Relaxed structures: Pm-3m Ti3AlN(100) on I41/amd YPO4(110)

5 cells of Ti3AlN(100) on 3 of YPO4(110), with [011] along [001]; the film is strained by +3.6% and +0.2% in the plane and −1.7% along its normal. The learned potential PET-MAD placed the film on the substrate, for up to three pairs of terminations. DFT then relaxed up to 6 Å on each side of the interface, with the rest of the substrate held and the rest of the film rigid, and the same atoms of each slab alone.

The interface (15 Al, 15 N, 96 O, 24 P, 45 Ti and 24 Y atoms), relaxed in r2SCAN+rVV10:
219
Lattice="3.1755 5.1166 0 -13.9543 5.1166 0 0 0 44.8" pbc="T T F"
O -1.206 1.251 7.033
O -7.025 3.856 7.022
O -1.315 3.855 7.022
O -9.451 6.368 7.033
O -3.741 6.368 7.033
O -9.56 8.972 7.022
P -1.267 2.556 7.826
P -9.511 7.673 7.826
P -3.801 7.673 7.826
Y -11.103 5.115 8.029
Y -5.393 5.115 8.029
Y 0.317 5.115 8.029
O -2.545 2.28 8.717
O -5.708 2.838 8.728
O 0.002 2.838 8.728
O -10.789 7.397 8.717
O -5.079 7.397 8.717
O -8.243 7.955 8.728
O -9.491 4.772 9.545
O -3.781 4.772 9.545
O 1.929 4.772 9.545
O -12.714 5.463 9.54
O -7.004 5.463 9.54
O -1.294 5.463 9.54
P -0.001 0.001 10.385
Y -4.122 2.558 10.356
Y 1.588 2.558 10.356
P -8.246 5.117 10.385
P -2.536 5.117 10.385
Y -6.657 7.675 10.356
O -0.208 1.264 11.234
O -8.035 3.852 11.231
O -2.326 3.852 11.231
O -8.452 6.381 11.234
O -2.742 6.381 11.234
O -10.57 8.969 11.231
O -3.069 1.261 11.952
O -5.175 3.855 11.952
O 0.535 3.855 11.952
O -11.313 6.378 11.952
O -5.603 6.378 11.952
O -7.71 8.971 11.952
Y -6.977 2.558 12.808
Y -1.267 2.558 12.808
P -11.099 5.117 12.808
P -5.389 5.117 12.808
P 0.32 5.117 12.808
Y -9.512 7.675 12.808
O -12.327 4.753 13.659
O -6.617 4.753 13.659
O -0.907 4.753 13.659
O -9.872 5.481 13.659
O -4.162 5.481 13.659
O 1.548 5.481 13.659
O -5.35 2.194 14.383
O 0.36 2.194 14.383
O -2.895 2.922 14.383
O -7.884 7.311 14.383
O -11.139 8.039 14.383
O -5.429 8.039 14.383
Y 0 0 15.234
P -4.122 2.558 15.234
P 1.588 2.558 15.234
Y -8.244 5.117 15.234
Y -2.534 5.117 15.234
P -6.657 7.675 15.234
O -10.051 3.82 16.085
O -4.341 3.82 16.085
O 1.369 3.82 16.085
O -12.148 6.413 16.085
O -6.438 6.413 16.085
O -0.728 6.413 16.085
O -1.049 1.297 16.809
O -7.196 3.82 16.809
O -1.486 3.82 16.809
O -9.293 6.413 16.809
O -3.583 6.413 16.809
O -9.73 8.936 16.809
P -6.977 2.558 17.66
P -1.267 2.558 17.66
Y -11.099 5.117 17.66
Y -5.389 5.117 17.66
Y 0.32 5.117 17.66
P -9.512 7.675 17.66
O -2.495 2.194 18.511
O -5.75 2.922 18.511
O -0.04 2.922 18.511
O -10.739 7.311 18.511
O -5.029 7.311 18.511
O -8.284 8.039 18.511
O -9.472 4.753 19.234
O -3.762 4.753 19.234
O 1.948 4.753 19.234
O -12.727 5.481 19.234
O -7.017 5.481 19.234
O -1.307 5.481 19.234
P 0 0 20.085
Y -4.122 2.558 20.085
Y 1.588 2.558 20.085
P -8.244 5.117 20.085
P -2.534 5.117 20.085
Y -6.657 7.675 20.085
O -0.223 1.262 20.938
O -8.021 3.85 20.937
O -2.312 3.854 20.938
O -8.468 6.382 20.939
O -2.744 6.383 20.933
O -10.569 8.966 20.933
O -3.067 1.262 21.673
O -5.12 3.838 21.677
O 0.534 3.853 21.674
O -11.37 6.392 21.678
O -5.571 6.363 21.674
O -7.743 8.985 21.678
Y -6.928 2.543 22.519
Y -1.267 2.558 22.507
P -11.161 5.126 22.539
P -5.33 5.106 22.536
P 0.321 5.116 22.528
Y -9.563 7.689 22.521
O -6.572 4.719 23.366
O -12.402 4.763 23.377
O -0.905 4.765 23.388
O -9.922 5.514 23.372
O -4.092 5.47 23.377
O 1.546 5.467 23.388
O -7.918 7.3 24.048
O -5.405 8.048 24.038
O -5.286 2.214 24.157
O 0.236 2.277 24.187
O -2.772 2.838 24.185
O -11.206 8.022 24.157
Y -8.246 5.114 24.857
P -6.656 7.67 24.869
P 1.519 2.522 25.006
P -4.056 2.596 25.005
Y -2.414 5.107 25.053
Y 3.055 5.126 25.056
O -10.073 3.87 25.636
O -6.398 6.346 25.617
O -4.183 3.922 25.761
O -12.306 6.314 25.762
O 1.411 3.718 25.991
O -0.776 6.517 25.991
N -0.747 0.593 27.454
N -1.762 4.5 27.451
Ti -6.317 5.676 27.645
N -5.849 3.637 27.728
Ti -10.165 4.516 27.681
Ti 0.335 5.096 27.726
N -10.614 6.567 27.72
Ti -3.823 4.221 27.85
Ti -12.641 5.995 27.849
Ti -2.122 6.699 27.945
N -6.643 7.65 27.885
Ti -11.158 8.626 27.946
Ti -1.26 2.546 28.004
Ti -7.744 3.024 28.041
Ti -8.721 7.157 28.043
Ti -0.859 0.424 29.68
Al -3.294 2.038 29.7
Al 0.785 3.049 29.698
Ti -1.65 4.662 29.681
Ti -5.743 3.67 29.824
Al -8.234 5.094 29.833
Al -4.162 6.12 29.808
Ti -10.724 6.545 29.823
Al -9.117 9.199 29.801
Ti -6.643 7.637 29.886
N -0.83 0.502 31.74
Ti -1.26 2.541 31.664
N -1.677 4.583 31.741
Ti -7.768 3.037 31.77
N -5.731 3.56 31.81
Ti -3.708 4.128 31.772
Ti 0.336 5.094 31.795
Ti -12.755 6.083 31.771
N -10.73 6.637 31.81
Ti -2.066 6.642 31.758
Ti -8.692 7.154 31.772
N -6.643 7.657 31.846
Ti -11.209 8.676 31.759
Ti -10.254 4.59 31.854
Ti -6.215 5.604 31.865
Ti -0.81 0.495 33.804
Al -3.285 2.028 33.787
Al 0.776 3.052 33.787
Ti -5.757 3.565 33.804
Ti -1.696 4.588 33.804
Al -8.232 5.098 33.787
Al -4.171 6.122 33.787
Ti -10.703 6.635 33.804
Ti -6.642 7.658 33.804
Al -9.117 9.192 33.787
N -0.814 0.494 35.823
Ti -1.254 2.541 35.792
Ti -7.791 3.048 35.794
N -5.76 3.564 35.823
Ti -3.73 4.071 35.794
Ti -10.262 4.588 35.792
N -1.699 4.587 35.823
Ti 0.331 5.095 35.794
Ti -6.201 5.611 35.792
Ti -12.738 6.118 35.794
N -10.707 6.634 35.823
Ti -2.14 6.635 35.792
Ti -8.677 7.141 35.794
N -6.646 7.657 35.823
Ti -11.147 8.681 35.792
Al -3.284 2.029 37.707
Al 0.777 3.052 37.707
Al -8.23 5.099 37.707
Al -4.169 6.122 37.707
Al -9.116 9.192 37.707
Ti -0.812 0.491 37.786
Ti -5.758 3.561 37.786
Ti -1.697 4.584 37.786
Ti -10.705 6.631 37.786
Ti -6.644 7.654 37.786

The strained slab of Pm-3m Ti3AlN(100) alone (15 Al, 15 N and 45 Ti atoms), relaxed in r2SCAN+rVV10:
75
Lattice="3.1755 5.1166 0 -13.9543 5.1166 0 0 0 24" pbc="T T F"
N -0.817 0.48 6.917
N -5.764 3.55 6.917
N -1.703 4.574 6.917
N -10.71 6.62 6.917
N -6.65 7.644 6.917
Ti -1.261 2.527 7.24
Ti -7.796 3.04 7.241
Ti -3.735 4.063 7.241
Ti -10.269 4.574 7.24
Ti 0.326 5.086 7.241
Ti -6.208 5.597 7.24
Ti -12.742 6.11 7.241
Ti -2.147 6.62 7.24
Ti -8.681 7.133 7.241
Ti -11.154 8.667 7.24
Ti -0.818 0.481 9.074
Al -3.291 2.016 9.056
Al 0.77 3.039 9.056
Ti -5.765 3.551 9.074
Ti -1.704 4.574 9.074
Al -8.238 5.086 9.056
Al -4.177 6.109 9.056
Ti -10.711 6.621 9.074
Ti -6.65 7.644 9.074
Al -9.124 9.179 9.056
N -0.819 0.482 11.074
Ti -1.26 2.529 11.096
Ti -7.795 3.039 11.095
N -5.765 3.553 11.074
Ti -3.734 4.062 11.095
Ti -10.268 4.575 11.096
N -1.704 4.576 11.074
Ti 0.327 5.085 11.095
Ti -6.207 5.599 11.096
Ti -12.741 6.109 11.095
N -10.712 6.622 11.074
Ti -2.146 6.622 11.096
Ti -8.68 7.132 11.095
N -6.651 7.646 11.074
Ti -11.154 8.669 11.096
Ti -0.817 0.482 13.094
Al -3.292 2.015 13.077
Al 0.769 3.039 13.077
Ti -5.763 3.551 13.094
Ti -1.702 4.575 13.094
Al -8.238 5.085 13.077
Al -4.177 6.109 13.077
Ti -10.71 6.622 13.094
Ti -6.649 7.645 13.094
Al -9.124 9.178 13.077
N -0.82 0.481 15.113
Ti -1.261 2.528 15.082
Ti -7.798 3.035 15.084
N -5.767 3.551 15.113
Ti -3.737 4.058 15.084
Ti -10.268 4.575 15.082
N -1.706 4.574 15.113
Ti 0.324 5.081 15.084
Ti -6.207 5.598 15.082
Ti -12.745 6.105 15.084
N -10.714 6.621 15.113
Ti -2.146 6.621 15.082
Ti -8.684 7.128 15.084
N -6.652 7.644 15.113
Ti -11.154 8.668 15.082
Al -3.29 2.016 16.997
Al 0.771 3.039 16.997
Al -8.237 5.086 16.997
Al -4.176 6.109 16.997
Al -9.123 9.179 16.997
Ti -0.818 0.478 17.075
Ti -5.765 3.547 17.075
Ti -1.704 4.571 17.075
Ti -10.712 6.618 17.075
Ti -6.65 7.641 17.075

The interface (15 Al, 15 N, 96 O, 24 P, 45 Ti and 24 Y atoms), relaxed in r2SCAN+rVV10:
219
Lattice="3.1755 5.1166 0 -13.9543 5.1166 0 0 0 44.8" pbc="T T F"
O -1.206 1.251 6.932
O -7.025 3.856 6.922
O -1.315 3.855 6.922
O -9.451 6.368 6.932
O -3.741 6.368 6.932
O -9.56 8.972 6.922
P -1.267 2.556 7.725
P -9.511 7.673 7.725
P -3.801 7.673 7.725
Y -11.103 5.115 7.929
Y -5.393 5.115 7.929
Y 0.317 5.115 7.929
O -2.545 2.28 8.616
O -5.708 2.838 8.627
O 0.002 2.838 8.627
O -10.789 7.397 8.616
O -5.079 7.397 8.616
O -8.243 7.955 8.627
O -9.491 4.772 9.444
O -3.781 4.772 9.444
O 1.929 4.772 9.444
O -12.714 5.463 9.439
O -7.004 5.463 9.439
O -1.294 5.463 9.439
P -0.001 0.001 10.285
Y -4.122 2.558 10.256
Y 1.588 2.558 10.256
P -8.246 5.117 10.285
P -2.536 5.117 10.285
Y -6.657 7.675 10.256
O -0.208 1.264 11.134
O -8.035 3.852 11.13
O -2.326 3.852 11.13
O -8.452 6.381 11.134
O -2.742 6.381 11.134
O -10.57 8.969 11.13
O -3.069 1.261 11.851
O -5.175 3.855 11.852
O 0.535 3.855 11.852
O -11.313 6.378 11.851
O -5.603 6.378 11.851
O -7.71 8.971 11.852
Y -6.977 2.558 12.708
Y -1.267 2.558 12.708
P -11.099 5.117 12.708
P -5.389 5.117 12.708
P 0.32 5.117 12.708
Y -9.512 7.675 12.708
O -12.327 4.753 13.559
O -6.617 4.753 13.559
O -0.907 4.753 13.559
O -9.872 5.481 13.559
O -4.162 5.481 13.559
O 1.548 5.481 13.559
O -5.35 2.194 14.282
O 0.36 2.194 14.282
O -2.895 2.922 14.282
O -7.884 7.311 14.282
O -11.139 8.039 14.282
O -5.429 8.039 14.282
Y 0 0 15.133
P -4.122 2.558 15.133
P 1.588 2.558 15.133
Y -8.244 5.117 15.133
Y -2.534 5.117 15.133
P -6.657 7.675 15.133
O -10.051 3.82 15.984
O -4.341 3.82 15.984
O 1.369 3.82 15.984
O -12.148 6.413 15.984
O -6.438 6.413 15.984
O -0.728 6.413 15.984
O -1.049 1.297 16.708
O -7.196 3.82 16.708
O -1.486 3.82 16.708
O -9.293 6.413 16.708
O -3.583 6.413 16.708
O -9.73 8.936 16.708
P -6.977 2.558 17.559
P -1.267 2.558 17.559
Y -11.099 5.117 17.559
Y -5.389 5.117 17.559
Y 0.32 5.117 17.559
P -9.512 7.675 17.559
O -2.495 2.194 18.41
O -5.75 2.922 18.41
O -0.04 2.922 18.41
O -10.739 7.311 18.41
O -5.029 7.311 18.41
O -8.284 8.039 18.41
O -9.472 4.753 19.134
O -3.762 4.753 19.134
O 1.948 4.753 19.134
O -12.727 5.481 19.134
O -7.017 5.481 19.134
O -1.307 5.481 19.134
P 0 0 19.985
Y -4.122 2.558 19.985
Y 1.588 2.558 19.985
P -8.244 5.117 19.985
P -2.534 5.117 19.985
Y -6.657 7.675 19.985
O -8.033 3.852 20.83
O -8.456 6.38 20.829
O -2.759 6.387 20.825
O -10.557 8.96 20.818
O -0.22 1.258 20.857
O -2.317 3.857 20.855
O -5.221 3.869 21.523
O -11.278 6.359 21.505
O -7.664 8.95 21.549
O -3.08 1.267 21.646
O 0.537 3.853 21.645
O -5.659 6.394 21.562
P -11.066 5.111 22.379
P -5.442 5.116 22.396
Y -9.475 7.664 22.376
Y -3.855 7.681 22.391
Y -1.27 2.557 22.497
P 0.315 5.118 22.504
O -12.324 4.748 23.184
O -9.851 5.475 23.245
O -4.191 5.478 23.215
O -6.662 4.752 23.258
O -0.915 4.742 23.364
O 1.543 5.496 23.366
O -11.109 8.073 23.834
O -5.403 2.18 23.867
O -7.919 7.304 24.045
O -5.44 8.037 24.059
O 0.376 2.267 24.164
O -2.928 2.841 24.189
Y -13.826 5.106 24.821
Y -2.67 5.12 24.829
P -12.18 7.577 24.832
P -4.32 2.642 24.867
Y -8.276 5.115 24.898
P -6.686 7.675 24.897
O -4.584 3.982 25.544
O -11.89 6.227 25.46
O -10.109 3.848 25.709
O -6.457 6.389 25.723
O 1.828 3.626 25.856
O -1.212 6.585 25.879
Ti -10.286 4.609 27.685
Ti -6.424 5.662 27.704
Al -7.756 3.176 27.832
Al -3.747 4.21 27.833
Ti -2.135 6.554 27.804
Al -8.918 7.095 27.828
Ti -11.355 8.812 27.81
Ti -1.354 2.569 27.882
Al -12.963 6.055 27.881
Al 0.222 5.116 28.127
N -10.392 4.584 29.715
N -6.298 5.678 29.729
Ti -6.761 7.69 29.709
N -1.376 2.571 29.818
Ti -5.86 3.65 29.8
Ti -8.347 5.133 29.848
Ti -4.259 6.173 29.794
Ti -10.828 6.613 29.797
N -2.233 6.721 29.799
N -11.292 8.655 29.803
Ti -9.26 9.207 29.812
Ti -3.402 2.124 29.863
Ti 0.656 3.013 29.881
Ti -0.944 0.486 29.964
Ti -1.802 4.654 29.954
Ti -1.378 2.571 31.824
Al -7.902 3.098 31.793
Al -3.852 4.138 31.824
Ti -10.383 4.584 31.78
Al 0.213 5.129 31.833
Ti -6.312 5.68 31.785
Al -12.847 6.121 31.827
Ti -2.27 6.708 31.814
Al -8.795 7.163 31.794
Ti -11.257 8.663 31.816
Ti -0.93 0.528 33.806
Ti -3.405 2.057 33.807
N -1.373 2.574 33.822
Ti 0.656 3.08 33.807
Ti -5.877 3.598 33.806
N -10.381 4.62 33.822
Ti -1.816 4.621 33.806
Ti -8.351 5.127 33.807
N -6.32 5.644 33.822
Ti -4.29 6.15 33.807
Ti -10.823 6.668 33.806
N -2.259 6.667 33.822
Ti -6.762 7.691 33.806
N -11.267 8.714 33.822
Ti -9.237 9.22 33.807
Ti -1.374 2.574 35.828
Al -7.906 3.085 35.836
Al -3.845 4.108 35.836
Ti -10.382 4.621 35.828
Al 0.216 5.131 35.836
Ti -6.321 5.644 35.828
Al -12.853 6.155 35.836
Ti -2.26 6.667 35.828
Al -8.791 7.178 35.836
Ti -11.268 8.714 35.828
Ti -0.931 0.523 37.656
Ti -3.405 2.06 37.658
Ti 0.656 3.083 37.658
Ti -5.877 3.593 37.656
Ti -1.816 4.617 37.656
Ti -8.352 5.13 37.658
Ti -4.29 6.153 37.658
Ti -10.824 6.663 37.656
Ti -6.763 7.687 37.656
Ti -9.237 9.223 37.658
N -1.371 2.57 37.98
N -10.378 4.617 37.98
N -6.317 5.64 37.98
N -2.256 6.663 37.98
N -11.264 8.71 37.98

The strained slab of Pm-3m Ti3AlN(100) alone (15 Al, 15 N and 45 Ti atoms), relaxed in r2SCAN+rVV10:
75
Lattice="3.1755 5.1166 0 -13.9543 5.1166 0 0 0 24" pbc="T T F"
Ti -1.442 2.568 6.915
Ti -10.449 4.616 6.915
Ti -6.388 5.639 6.915
Ti -2.326 6.663 6.915
Ti -11.334 8.71 6.915
Al -7.975 3.082 6.967
Al -3.914 4.106 6.967
Al 0.147 5.129 6.967
Al -12.922 6.152 6.967
Al -8.861 7.176 6.967
N -1.441 2.571 8.872
N -10.448 4.618 8.872
N -6.388 5.641 8.872
N -2.326 6.665 8.872
N -11.334 8.711 8.872
Ti -0.999 0.524 8.962
Ti -3.471 2.059 8.961
Ti 0.59 3.082 8.961
Ti -5.945 3.594 8.962
Ti -1.884 4.618 8.962
Ti -8.418 5.129 8.961
Ti -4.357 6.152 8.961
Ti -10.892 6.664 8.962
Ti -6.83 7.688 8.962
Ti -9.303 9.222 8.961
Ti -1.441 2.571 10.899
Al -7.975 3.083 10.914
Al -3.914 4.106 10.914
Ti -10.449 4.618 10.899
Al 0.147 5.13 10.914
Ti -6.388 5.641 10.899
Al -12.922 6.153 10.914
Ti -2.327 6.664 10.899
Al -8.861 7.176 10.914
Ti -11.335 8.711 10.899
Ti -0.998 0.527 12.902
Ti -3.472 2.057 12.903
N -1.441 2.574 12.918
Ti 0.589 3.08 12.903
Ti -5.945 3.598 12.902
N -10.449 4.62 12.918
Ti -1.884 4.621 12.902
Ti -8.419 5.127 12.903
N -6.388 5.644 12.918
Ti -4.358 6.15 12.903
Ti -10.891 6.667 12.902
N -2.327 6.667 12.918
Ti -6.83 7.691 12.902
N -11.334 8.714 12.918
Ti -9.305 9.22 12.903
Ti -1.442 2.574 14.924
Al -7.974 3.084 14.932
Al -3.913 4.108 14.932
Ti -10.45 4.62 14.924
Al 0.148 5.131 14.932
Ti -6.389 5.644 14.924
Al -12.92 6.155 14.932
Ti -2.328 6.667 14.924
Al -8.859 7.178 14.932
Ti -11.335 8.714 14.924
Ti -0.999 0.523 16.752
Ti -3.473 2.06 16.754
Ti 0.588 3.083 16.754
Ti -5.945 3.593 16.752
Ti -1.884 4.617 16.752
Ti -8.419 5.13 16.754
Ti -4.358 6.153 16.754
Ti -10.892 6.663 16.752
Ti -6.831 7.687 16.752
Ti -9.305 9.223 16.754
N -1.438 2.57 17.076
N -10.446 4.616 17.076
N -6.385 5.64 17.076
N -2.324 6.663 17.076
N -11.332 8.71 17.076
